Relaxed crystal structures

BiB3O6 (R-3), relaxed in r2SCAN:
{"group": "R-3", "cell": {"a": 6.924, "c": 16.973}, "sites": [["Bi", "6c", 0, 0, 0.3225], ["B", "18f", 0.1756, -0.0449, 0.086], ["O", "18f", 0.3458, -0.0747, 0.066], ["O", "18f", 0.2167, 0.1735, 0.0922]]}

BiB3O6 (P-3), no spin, relaxed in r2SCAN:
{"group": "P-3", "cell": {"a": 6.918, "c": 5.952}, "sites": [["Bi", "2d", "1/3", "2/3", -0.0402], ["B", "6g", 0.1746, -0.0469, 0.2428], ["O", "6g", 0.3437, -0.0777, 0.1846], ["O", "6g", 0.2177, 0.1725, 0.2623]]}

BiB3O6 (P-1), relaxed in r2SCAN:
{"group": "P-1", "cell": {"a": 6.939, "b": 6.939, "c": 11.838, "alpha": 102.97, "beta": 79.71, "gamma": 120.01}, "sites": [["Bi", "2i", 0.2966, 0.7388, 0.2395], ["Bi", "2i", 0.624, 0.4169, 0.2761], ["B", "2i", 0.1173, 0.0714, 0.3815], ["B", "2i", -0.011, 0.3376, 0.3823], ["B", "2i", -0.2784, -0.0566, 0.3814], ["B", "2i", -0.1955, 0.086, 0.1329], ["B", "2i", -0.0676, -0.1817, 0.1326], ["B", "2i", 0.2002, 0.2141, 0.1331], ["O", "2i", 0.2906, 0.0302, 0.3556], ["O", "2i", 0.0255, 0.5332, 0.3578], ["O", "2i", -0.4744, -0.2359, 0.3536], ["O", "2i", 0.1592, 0.2915, 0.3883], ["O", "2i", -0.2304, 0.1644, 0.3889], ["O", "2i", -0.1035, -0.0969, 0.3897], ["O", "2i", -0.3692, 0.1253, 0.1611], ["O", "2i", -0.1032, -0.3732, 0.1611], ["O", "2i", 0.3967, 0.3919, 0.1608], ["O", "2i", -0.2363, -0.1357, 0.1224], ["O", "2i", 0.1525, -0.0082, 0.1237], ["O", "2i", 0.0253, 0.2541, 0.1246]]}
